Relaxed structures from a DFT study of an O vacancy near the interface of amorphous HfO2 on amorphous InGa3Zn2O8

They can include metastable forms and reference structures, such as a clean host or a free molecule. Learned potentials proposed many of the starting structures, and made any amorphous part.

A periodic cell (Ga30Hf40In10O159Zn20, charge +2), relaxed in r2SCAN:
259
Lattice="11 0 0 0 11 0 0 0 25.96" pbc="T T T"
O 0.697 1.295 0.335
Ga 0.927 4.761 0.264
Ga 1.88 9.325 0.568
O 4.343 10.984 0.666
O 4.579 5.702 0.758
O 0.573 8.051 0.85
O 3.531 8.446 0.91
Zn 4.84 1.879 1.008
O 10.358 5.794 0.965
In 9.728 2.466 1.052
O 7.761 9.933 1.323
Zn 7.346 0.83 1.73
O 1.913 5.519 1.702
O 7.244 5.868 1.716
Zn 7.138 7.971 1.793
In 9.86 9.805 1.803
O 1.124 10.377 1.933
Ga 1.458 1.329 2.074
Zn 5.757 4.595 2.086
Ga 4.567 9.796 2.112
O 3.217 2.053 2.17
O 6.27 2.66 2.173
O 0.649 3.099 2.277
Ga 0.585 6.786 2.289
O 9.4 0.875 2.413
O 9.085 7.769 2.352
In 3.539 6.799 2.46
O 8.967 3.752 2.581
Ga 8.94 5.65 2.573
Zn 2.731 3.86 2.718
O 5.303 8.108 2.871
O 5.832 0.091 2.978
O 1.786 7.886 3.165
O 4.302 4.961 3.422
O 3.418 10.204 3.507
O 10.64 5.842 3.576
Zn 4.111 1.055 3.714
Zn 7.58 2.938 3.653
Ga 1.57 9.708 3.717
Ga 0.198 4.098 3.797
O 1.211 0.861 4.008
O 10.343 9.697 3.958
O 8.215 6.099 4.346
In 10.111 0.859 4.431
In 9.082 8.023 4.491
Ga 6.787 10.738 4.499
O 1.922 4.294 4.56
Ga 5.494 7.948 4.734
O 7.131 8.977 4.741
O 8.037 1.116 4.854
O 3.551 7.002 4.9
O 10.312 3.041 5.004
O 3.737 2.139 5.207
O 6.743 3.609 5.241
Ga 3.459 5.148 5.155
O 1.647 9.407 5.574
Ga 7.271 5.296 5.663
O 5.945 6.549 5.808
O 5.872 0.448 5.942
In 1.889 1.553 5.904
Ga 2.826 8.164 6.104
Zn 5.06 3.074 6.187
O 4.616 8.866 6.364
O 10.838 0.452 6.465
O 9.742 8.066 6.455
Zn 0.042 9.454 6.643
Ga 7.419 1.466 6.655
Ga 10.391 3.643 6.739
O 4.005 4.652 6.859
Ga 4.715 10.601 7.056
O 3.006 0.255 7.304
O 0.987 2.846 7.279
O 10.527 5.374 7.301
O 8.985 2.574 7.421
O 7.922 5.422 7.424
Zn 5.736 7.447 7.463
O 8.22 0.019 7.655
O 6.263 2.53 7.659
Ga 9.089 6.872 7.671
O 2.088 7.565 7.684
Ga 9.857 0.906 7.961
Zn 1.089 5.938 8.069
O 7.427 7.991 8.287
O 0.462 9.878 8.623
O 5.644 10.709 8.666
In 7.661 3.752 8.839
Ga 4.185 4.795 8.77
Ga 7.322 9.791 8.795
Ga 2.196 10.55 8.792
O 4.568 6.859 8.906
Zn 1.762 2.782 8.951
Zn 5.349 1.729 9.175
O 3.728 3.002 9.178
O 10.109 7.259 9.285
Ga 2.89 7.588 9.407
O 2.41 5.62 9.517
O 5.927 4.758 9.595
O 3.424 9.41 9.567
O 10.083 1.256 9.707
O 1.968 0.932 9.945
Ga 10.942 8.796 10.004
O 7.332 2.076 10.175
O 9.084 4.378 10.239
In 6.226 6.729 10.26
O 8.608 10.014 10.286
O 6.201 8.966 10.504
O 1.175 3.364 10.703
Ga 9.539 6.091 10.658
O 1.463 7.92 10.668
Ga 4.739 10.139 10.736
Ga 8.603 0.88 10.873
Zn 0.452 0.586 11.026
O 4.777 1.035 10.962
O 8.106 7.083 11.2
In 3.063 2.226 11.312
Ga 1.859 5.1 11.317
Ga 7.776 8.9 11.524
O 10.991 5.575 11.644
O 3.472 4.226 11.725
Zn 6.266 2.205 11.82
In 10.288 3.389 11.752
O 0.013 9.674 11.773
O 5.246 6.639 12.095
O 10.01 1.302 12.226
O 7.336 0.619 12.347
O 4.344 9.656 12.466
Ga 1.058 8.085 12.557
Ga 4.829 4.981 12.661
O 2.039 6.406 12.834
O 2.167 1.071 12.871
O 5.862 3.518 13.091
Zn 5.494 8.271 13.209
O 0.959 3.675 13.314
O 7.369 8.952 13.268
Zn 10.348 10.661 13.368
O 9.359 4.336 13.467
O 10.456 7.5 13.474
Zn 3.056 10.411 13.614
Hf 0.073 5.531 13.856
O 1.972 8.677 14.106
Hf 7.096 0.368 14.287
Hf 1.338 2.099 14.438
O 4.189 5.125 14.442
Zn 8.878 8.194 14.358
Hf 3.101 6.895 14.7
O 8.905 10.408 14.706
O 0.465 0.076 15
O 5.358 1.563 14.963
O 4.927 7.753 14.969
O 10.5 2.43 15.23
Hf 5.296 3.612 15.206
O 1.594 5.644 15.247
O 8.057 1.822 15.298
Hf 8.853 3.864 15.408
O 6.009 10.154 15.408
O 6.97 4.663 15.544
O 2.997 10.651 15.532
O 2.663 2.741 15.725
O 10.109 5.467 15.664
Hf 9.73 0.785 16.044
O 8.053 7.745 16.017
Hf 1.355 9.453 16.263
Hf 4.637 0.315 16.477
Hf 6.201 8.432 16.499
O 2.617 7.658 16.571
O 10.952 7.856 16.658
Hf 0.703 5.956 17.028
O 5.218 3.736 17.203
O 0.359 3.768 17.197
O 10.369 10.212 17.344
O 8.559 4.079 17.477
O 5.491 6.893 17.593
O 6.147 0.975 17.724
Hf 2.143 3.037 17.657
Hf 9.186 8.277 17.738
O 4.848 9.541 17.688
Hf 6.88 5.298 17.771
O 9.512 1.618 17.865
O 7.525 9.459 17.944
O 2.214 9.888 17.95
O 3.639 1.553 17.96
O 2.386 5.023 18.014
Hf 3.614 7.949 18.436
O 1.138 1.448 18.532
O 8.26 6.632 18.581
Hf 10.094 3.454 18.768
Hf 5.415 2.579 18.907
O 10.794 5.619 18.869
O 1.686 7.473 19.093
Hf 10.323 0.258 19.167
Hf 2.802 0.254 19.434
Hf 6.688 10.839 19.35
O 6.284 4.477 19.458
O 10.149 8.296 19.537
O 3.887 6.362 19.745
O 7.111 1.908 19.884
O 1.003 3.681 20.047
Hf 1.824 5.576 19.962
O 4.795 0.796 20.07
O 3.496 9.305 20.077
O 8.602 10.649 20.117
O 8.952 4.349 20.174
O 0.908 10.591 20.256
O 10.051 1.931 20.375
O 4.24 3.325 20.423
Hf 9.48 6.329 20.4
Hf 0.927 8.614 20.635
O 6.301 9.664 21.007
O 2.459 1.471 21.119
Hf 4.757 5.212 21.226
Hf 7.673 3.219 21.308
O 0.411 6.614 21.304
O 8.131 7.569 21.298
Hf 0.669 2.228 21.489
O 2.688 5.453 21.785
Hf 8.257 9.508 21.849
Hf 4.483 8.94 21.887
Hf 4.285 1.906 22.04
O 6.659 4.823 21.997
O 5.366 7.079 22.045
O 10.377 9.311 22
O 2.37 8.296 22.123
O 9.143 5.545 22.386
O 6.28 2.078 22.509
O 4.284 10.865 22.532
O 4.294 3.894 22.922
Hf 7.306 6.584 22.937
O 8.744 2.757 22.954
O 0.523 3.444 23.053
Hf 1.71 6.647 23.13
O 0.517 0.875 23.195
O 7.34 8.604 23.513
O 8.793 10.684 23.499
Hf 10.791 10.089 23.792
Hf 9.703 4.339 23.885
O 3.235 1.644 24.012
O 0.449 8.127 24.01
O 4.351 8.847 24.029
Hf 7.157 2.135 24.409
O 3.201 6.293 24.416
O 0.386 5.712 24.531
O 5.889 5.889 24.497
Hf 1.328 2.148 24.633
Hf 3.986 10.788 24.568
O 6.135 0.236 24.662
O 8.615 6.408 24.677
Hf 4.213 4.421 24.808
O 1.967 10.226 24.941
O 8.123 3.827 25.131
Hf 7.583 9.916 25.152
O 5.492 2.942 25.405
Hf 10.275 7.283 25.41
Hf 4.733 7.397 25.379
O 10.746 3.442 25.496
O 2.395 3.772 25.486
O 9.686 9.351 25.518
Zn 7.306 5.415 25.832
O 8.249 1.201 25.881
O 6.385 8.338 25.952

A periodic cell (Ga30Hf40In10O159Zn20, charge +2), relaxed in HSE06:
259
Lattice="11 0 0 0 11 0 0 0 25.96" pbc="T T T"
Ga 0.924 4.792 0.233
O 0.705 1.323 0.342
Ga 1.874 9.345 0.574
O 4.351 -0.001 0.666
O 4.574 5.729 0.751
O 10.366 5.826 0.945
O 0.538 8.102 0.87
O 3.524 8.466 0.905
Zn 4.841 1.899 1.011
In 9.756 2.478 1.063
O 7.786 9.949 1.298
Zn 7.365 0.84 1.714
O 1.909 5.541 1.674
O 7.247 5.876 1.713
Zn 7.134 7.987 1.786
In 9.862 9.805 1.805
O 1.133 10.399 1.942
Ga 1.465 1.341 2.082
Zn 5.753 4.617 2.085
Ga 4.569 9.816 2.111
O 3.215 2.073 2.172
O 6.267 2.682 2.18
O 0.653 3.103 2.29
Ga 0.59 6.798 2.275
O 9.418 0.883 2.407
In 3.539 6.815 2.442
O 9.065 7.782 2.368
O 8.98 3.774 2.571
Ga 8.937 5.673 2.58
Zn 2.713 3.883 2.71
O 5.293 8.126 2.87
O 5.843 0.101 2.965
O 1.801 7.894 3.143
O 4.285 4.991 3.409
O 3.423 10.226 3.501
Zn 7.589 2.957 3.644
O 10.644 5.854 3.551
Zn 4.111 1.078 3.71
Ga 1.587 9.714 3.708
Ga 0.189 4.113 3.79
O 10.328 9.707 3.947
O 1.21 0.869 4.02
In 10.115 0.862 4.421
O 8.235 6.11 4.361
O 1.912 4.335 4.548
In 9.067 8.044 4.494
Ga 6.788 10.754 4.488
Ga 5.489 7.959 4.732
O 7.122 8.994 4.728
O 8.039 1.13 4.833
O 3.558 7.024 4.902
O 10.321 3.049 4.998
Ga 3.446 5.177 5.14
O 3.723 2.148 5.213
O 6.756 3.626 5.245
O 1.645 9.402 5.558
Ga 7.277 5.315 5.671
O 5.954 6.567 5.804
O 5.863 0.474 5.916
In 1.888 1.552 5.903
Ga 2.838 8.184 6.103
Zn 5.052 3.098 6.177
O 9.757 8.069 6.441
O 4.622 8.883 6.356
O 10.825 0.455 6.458
Ga 7.403 1.514 6.616
Zn 0.047 9.466 6.638
Ga 10.401 3.657 6.728
O 3.995 4.671 6.841
Ga 4.723 10.618 7.037
O 3.008 0.25 7.293
O 0.98 2.832 7.272
O 10.537 5.377 7.298
O 8.974 2.612 7.399
O 7.926 5.451 7.432
Zn 5.76 7.461 7.467
O 8.199 0.06 7.602
O 6.259 2.551 7.65
Ga 9.083 6.907 7.671
O 2.11 7.57 7.679
Ga 9.82 0.944 7.918
Zn 1.109 5.945 8.04
O 7.451 8.049 8.239
O 0.495 9.855 8.628
O 5.646 10.714 8.645
Ga 7.326 9.832 8.743
In 7.655 3.769 8.835
Ga 4.181 4.79 8.752
Ga 2.213 10.557 8.788
Zn 1.766 2.786 8.944
O 4.579 6.861 8.899
Zn 5.354 1.733 9.174
O 3.725 3.005 9.168
O 10.104 7.258 9.293
Ga 2.913 7.588 9.394
O 2.422 5.613 9.503
O 5.919 4.768 9.574
O 3.42 9.416 9.576
O 10.025 1.252 9.667
O 1.947 0.933 9.94
Ga 0.01 8.746 9.989
O 7.292 2.107 10.175
O 9.077 4.366 10.247
In 6.175 6.705 10.304
O 8.508 10.068 10.273
O 6.145 8.919 10.507
O 1.161 3.367 10.695
Ga 9.524 6.08 10.653
O 1.506 7.889 10.68
Ga 4.726 10.129 10.755
Zn 0.379 0.556 10.928
Ga 8.554 0.906 10.862
O 4.749 1.028 10.953
O 8.081 7.078 11.151
In 3.034 2.213 11.309
Ga 1.854 5.097 11.302
Ga 7.74 8.892 11.476
O 10.986 5.578 11.635
O 3.453 4.206 11.727
O 0.004 9.65 11.731
Zn 6.223 2.211 11.827
In 10.293 3.392 11.761
O 5.22 6.614 12.129
O 10 1.304 12.179
O 7.322 0.664 12.366
O 4.347 9.662 12.484
Ga 1.059 8.069 12.562
Ga 4.783 4.964 12.692
O 2.032 6.39 12.838
O 2.202 1.095 12.901
O 5.837 3.52 13.111
Zn 5.502 8.274 13.213
O 7.381 8.947 13.229
O 0.952 3.673 13.313
Zn 10.361 10.685 13.337
O 9.363 4.332 13.464
O 10.459 7.497 13.466
Zn 3.056 10.419 13.626
Hf 0.078 5.529 13.847
O 1.973 8.671 14.101
Hf 7.099 0.38 14.297
Zn 8.868 8.201 14.337
Hf 1.347 2.106 14.447
O 4.178 5.117 14.472
Hf 3.101 6.899 14.709
O 8.915 10.423 14.678
O 0.472 0.081 14.988
O 5.365 1.564 14.987
O 4.931 7.746 14.971
O 10.499 2.425 15.222
Hf 5.302 3.61 15.224
O 1.588 5.659 15.246
O 8.066 1.819 15.31
Hf 8.863 3.855 15.408
O 6.016 10.155 15.408
O 2.997 10.646 15.546
O 6.978 4.652 15.554
O 2.655 2.739 15.749
O 10.114 5.457 15.654
Hf 9.742 0.775 16.035
O 8.064 7.761 16.013
Hf 1.369 9.444 16.274
Hf 4.642 0.303 16.487
Hf 6.205 8.427 16.5
O 2.629 7.671 16.57
O 10.96 7.844 16.675
Hf 0.684 5.931 17.021
O 5.237 3.745 17.221
O 0.356 3.757 17.2
O 10.379 10.206 17.334
O 8.572 4.077 17.476
O 5.514 6.889 17.599
O 6.145 0.967 17.734
Hf 2.139 3.032 17.68
Hf 9.188 8.273 17.737
O 4.851 9.53 17.673
Hf 6.886 5.282 17.776
O 9.53 1.61 17.857
O 7.527 9.452 17.947
O 3.646 1.557 17.968
O 2.37 5.025 18.007
O 2.228 9.88 17.959
Hf 3.618 7.95 18.442
O 1.152 1.428 18.528
O 8.274 6.625 18.579
Hf 10.096 3.449 18.771
Hf 5.423 2.569 18.915
O 10.805 5.615 18.882
O 1.7 7.483 19.115
Hf 10.344 0.258 19.157
Hf 2.813 0.248 19.439
Hf 6.704 10.84 19.355
O 6.333 4.438 19.466
O 10.148 8.291 19.54
O 3.884 6.341 19.734
O 7.116 1.896 19.894
O 1.027 3.668 20.026
Hf 1.82 5.582 19.955
O 4.8 0.802 20.074
O 3.542 9.31 20.07
O 8.618 10.645 20.108
O 8.978 4.342 20.192
O 0.922 10.584 20.255
O 10.084 1.921 20.357
O 4.263 3.334 20.432
Hf 9.477 6.332 20.401
Hf 0.91 8.612 20.642
O 6.318 9.682 21.012
O 2.469 1.474 21.117
Hf 4.736 5.227 21.244
Hf 7.639 3.251 21.294
O 0.409 6.618 21.309
O 8.137 7.582 21.302
Hf 0.681 2.227 21.485
O 2.68 5.466 21.783
Hf 8.268 9.52 21.847
Hf 4.497 8.963 21.888
Hf 4.287 1.917 22.044
O 6.641 4.854 21.998
O 5.356 7.098 22.039
O 10.383 9.318 22.009
O 2.375 8.309 22.106
O 9.124 5.563 22.389
O 6.274 2.11 22.515
O 4.296 10.884 22.542
O 8.733 2.777 22.927
O 4.281 3.907 22.926
Hf 7.298 6.606 22.934
O 0.52 3.443 23.047
Hf 1.717 6.672 23.125
O 0.522 0.889 23.2
O 7.323 8.63 23.498
O 8.801 10.69 23.497
Hf 10.8 10.103 23.795
Hf 9.707 4.339 23.857
O 3.232 1.654 24.014
O 0.476 8.151 24.02
O 4.343 8.869 24.03
Hf 7.157 2.169 24.407
O 3.202 6.312 24.415
O 0.381 5.731 24.509
O 5.881 5.917 24.495
Hf 1.33 2.166 24.635
Hf 3.991 10.806 24.573
O 6.15 0.262 24.673
O 8.609 6.473 24.671
Hf 4.213 4.446 24.807
O 1.972 10.251 24.955
O 8.11 3.877 25.077
Hf 7.588 9.924 25.137
O 5.489 2.97 25.408
Hf 10.281 7.301 25.399
Hf 4.729 7.421 25.375
O 10.74 3.463 25.495
O 2.39 3.795 25.471
O 9.69 9.365 25.503
Zn 7.322 5.457 25.82
O 8.259 1.27 25.888
O 6.378 8.362 25.952

A periodic cell (Ga30Hf40In10O159Zn20, charge +1, net moment 1 μB), relaxed in HSE06:
259
Lattice="11 0 0 0 11 0 0 0 25.96" pbc="T T T"
Ga 0.843 4.843 0.197
O 0.611 1.34 0.388
Ga 1.801 9.348 0.557
O 4.499 5.748 0.728
O 4.294 10.998 0.667
O 0.54 8.035 0.804
O 3.449 8.468 0.906
Zn 4.746 1.906 0.989
O 10.252 5.835 0.953
In 9.709 2.45 1.091
O 7.675 9.974 1.308
Zn 7.259 0.858 1.71
O 1.818 5.516 1.669
O 7.174 5.868 1.704
Zn 7.071 7.974 1.775
In 9.76 9.836 1.815
O 1.015 10.366 1.928
Ga 1.385 1.309 2.124
Zn 5.699 4.593 2.091
Ga 4.5 9.79 2.097
O 3.136 2.045 2.179
O 6.195 2.632 2.152
Ga 0.5 6.778 2.263
O 9.028 7.812 2.314
O 0.574 3.048 2.38
In 3.456 6.791 2.429
O 9.323 0.87 2.458
Ga 8.887 5.613 2.523
O 8.878 3.73 2.55
Zn 2.613 3.864 2.691
O 5.222 8.098 2.852
O 5.761 0.072 3.016
O 1.707 7.856 3.148
O 4.215 4.952 3.368
O 10.576 5.806 3.547
O 3.324 10.188 3.456
Zn 7.532 2.882 3.629
Zn 4.037 1.033 3.692
Ga 1.495 9.67 3.701
Ga 0.157 4.086 3.878
O 1.157 0.78 4.049
O 10.288 9.664 3.964
O 8.164 6.093 4.271
In 10.071 0.816 4.471
In 9.031 7.993 4.456
Ga 6.733 10.686 4.505
O 1.89 4.305 4.556
Ga 5.449 7.897 4.698
O 7.086 8.92 4.686
O 8.011 1.014 4.93
O 3.503 6.968 4.877
O 10.242 2.976 5.019
O 6.594 3.617 5.096
Ga 3.439 5.117 5.137
O 3.696 1.963 5.286
Ga 7.223 5.239 5.551
O 1.635 9.37 5.564
O 5.905 6.481 5.738
O 5.91 0.275 6.043
In 1.897 1.256 5.979
Ga 2.799 8.113 6.104
Zn 5.054 2.965 6.162
O 4.598 8.771 6.35
O 9.727 7.939 6.41
O 10.789 0.317 6.504
Zn 0.03 9.33 6.643
Ga 7.476 1.213 6.762
Ga 10.421 3.424 6.784
O 4.022 4.582 6.815
O 8.013 5.234 7.242
O 10.647 5.193 7.158
Ga 4.753 10.444 7.151
O 0.999 2.605 7.302
O 3.039 0.066 7.387
Zn 5.682 7.332 7.405
O 9.056 2.337 7.525
Ga 9.259 6.577 7.523
O 6.329 2.413 7.579
O 2.094 7.51 7.688
O 8.274 10.809 7.798
Ga 9.919 0.677 8.11
Zn 1.034 5.919 8.164
O 7.375 7.729 8.287
O 0.479 9.798 8.613
In 7.677 3.699 8.735
Ga 4.194 4.73 8.726
O 5.709 10.529 8.738
O 4.563 6.788 8.898
Ga 7.48 9.499 8.887
Ga 2.224 10.394 8.889
Zn 1.798 2.674 8.957
Zn 5.421 1.651 9.131
O 3.776 2.908 9.117
O 10.294 6.951 9.118
O 5.969 4.723 9.436
Ga 2.891 7.496 9.419
O 2.43 5.528 9.531
O 3.483 9.29 9.658
O 10.042 0.922 9.926
Ga 10.815 8.692 9.948
O 1.975 0.816 9.977
O 9.276 4.152 9.998
O 7.217 2.127 10.124
In 6.349 6.671 10.11
O 9.05 9.312 10.144
Ga 9.688 5.827 10.508
O 6.548 8.953 10.533
O 1.392 7.848 10.603
O 1.293 3.233 10.737
Ga 4.961 10.042 10.653
O 4.91 0.958 10.928
Ga 8.647 1.444 11.008
O 8.223 6.713 11.107
Zn 0.538 0.399 11.165
In 3.184 2.124 11.219
Ga 1.956 4.949 11.354
Ga 8.134 8.527 11.532
O 3.632 4.139 11.637
O 0.054 5.382 11.659
Zn 6.205 2.175 11.859
In 10.423 3.248 11.9
O 0.126 9.596 11.895
O 5.386 6.646 11.954
O 4.675 9.531 12.381
O 7.604 0.81 12.46
Ga 4.941 5.006 12.512
Ga 1.153 8.043 12.5
O 10.9 1.285 12.801
O 2.148 6.334 12.803
O 2.741 0.936 12.877
O 6.129 3.688 12.979
Zn 5.806 8.177 13.181
O 1.298 3.68 13.33
O 7.75 8.584 13.263
O 10.612 7.399 13.415
Zn 10.391 10.417 13.503
Zn 3.44 10.223 13.584
O 9.73 4.142 13.753
Hf 0.273 5.489 13.855
O 2.165 8.598 14.026
Hf 1.514 1.898 14.117
O 4.386 5.225 14.332
Hf 7.33 0.661 14.441
Zn 9.009 7.652 14.514
Hf 3.235 6.898 14.69
O 8.97 10.586 14.839
O 5.666 1.906 14.881
O 4.996 7.889 14.921
Hf 5.701 3.924 15.097
O 0.584 10.817 15.065
O 1.693 5.665 15.34
O 8.47 2.072 15.371
O 6.047 10.475 15.407
O 2.973 2.354 15.528
O 7.31 4.953 15.534
O 3.29 10.504 15.496
O 10.113 5.884 15.585
O 0.343 2.225 15.748
Hf 9.146 4.064 15.762
O 7.985 7.874 16.105
Hf 9.985 0.815 16.163
Hf 4.498 0.897 16.23
Hf 1.591 9.421 16.16
Hf 6.157 8.728 16.508
O 2.749 7.664 16.58
O 0.002 8.064 16.682
O 5.396 3.896 17.074
O 10.953 4.09 17.078
Hf 0.681 6.148 17.066
Hf 1.796 2.96 17.172
O 10.143 10.338 17.534
O 5.465 7.074 17.555
O 5.919 1.133 17.66
O 8.441 4.223 17.673
Hf 9.149 8.45 17.747
Hf 6.841 5.521 17.845
O 3.472 1.844 17.923
O 9.497 1.779 17.915
O 7.488 9.617 17.93
O 2.177 10.094 17.873
O 2.169 4.806 18.003
O 4.938 9.617 17.981
O 1.019 1.73 18.541
Hf 3.658 8.018 18.464
O 8.226 6.801 18.654
Hf 5.26 2.774 18.851
Hf 10.034 3.607 18.905
O 10.741 5.741 18.904
O 1.645 7.485 18.98
Hf 10.051 0.374 19.291
Hf 6.389 10.874 19.25
Hf 2.642 0.463 19.358
O 6.09 4.685 19.463
O 10.121 8.398 19.549
O 3.813 6.394 19.684
O 6.896 2.039 19.831
Hf 1.753 5.592 19.926
O 4.598 0.892 20.01
O 3.22 9.377 20.103
O 8.337 10.761 20.13
O 8.825 4.489 20.24
O 0.769 10.738 20.175
O 0.708 3.868 20.302
Hf 9.443 6.468 20.437
O 9.861 2.045 20.474
O 4.168 3.41 20.457
Hf 0.952 8.731 20.532
O 6.12 9.722 20.972
O 2.327 1.595 21.141
Hf 4.7 5.292 21.221
Hf 7.565 3.253 21.294
O 0.393 6.762 21.267
O 8.039 7.663 21.309
Hf 0.531 2.292 21.559
O 2.621 5.562 21.754
Hf 8.094 9.598 21.825
Hf 4.342 9.027 21.886
O 10.259 9.463 21.931
Hf 4.177 1.989 22.026
O 6.602 4.891 22.002
O 5.264 7.163 22.019
O 2.26 8.408 22.162
O 9.112 5.685 22.439
O 6.189 2.141 22.515
O 4.185 10.948 22.532
O 8.657 2.823 22.943
O 4.206 3.961 22.916
Hf 7.223 6.659 22.937
O 0.441 3.478 23.141
Hf 1.605 6.738 23.09
O 0.409 0.93 23.246
O 7.205 8.679 23.499
O 8.665 10.733 23.499
Hf 10.652 10.138 23.745
Hf 9.617 4.391 23.887
O 3.142 1.705 24.03
O 0.297 8.187 23.963
O 4.266 8.92 24.019
Hf 7.076 2.203 24.411
O 3.092 6.357 24.405
O 0.292 5.783 24.523
O 5.781 5.958 24.467
Hf 3.906 10.856 24.568
O 6.059 0.303 24.678
Hf 1.243 2.185 24.677
O 8.49 6.521 24.703
Hf 4.117 4.485 24.797
O 1.913 10.285 24.963
O 8.007 3.917 25.075
Hf 7.482 9.954 25.148
O 5.396 3.006 25.405
Hf 10.174 7.353 25.405
Hf 4.63 7.453 25.354
O 10.649 3.496 25.533
O 2.307 3.821 25.48
O 9.593 9.405 25.519
Zn 7.192 5.485 25.806
O 8.185 1.291 25.889
O 6.285 8.379 25.957
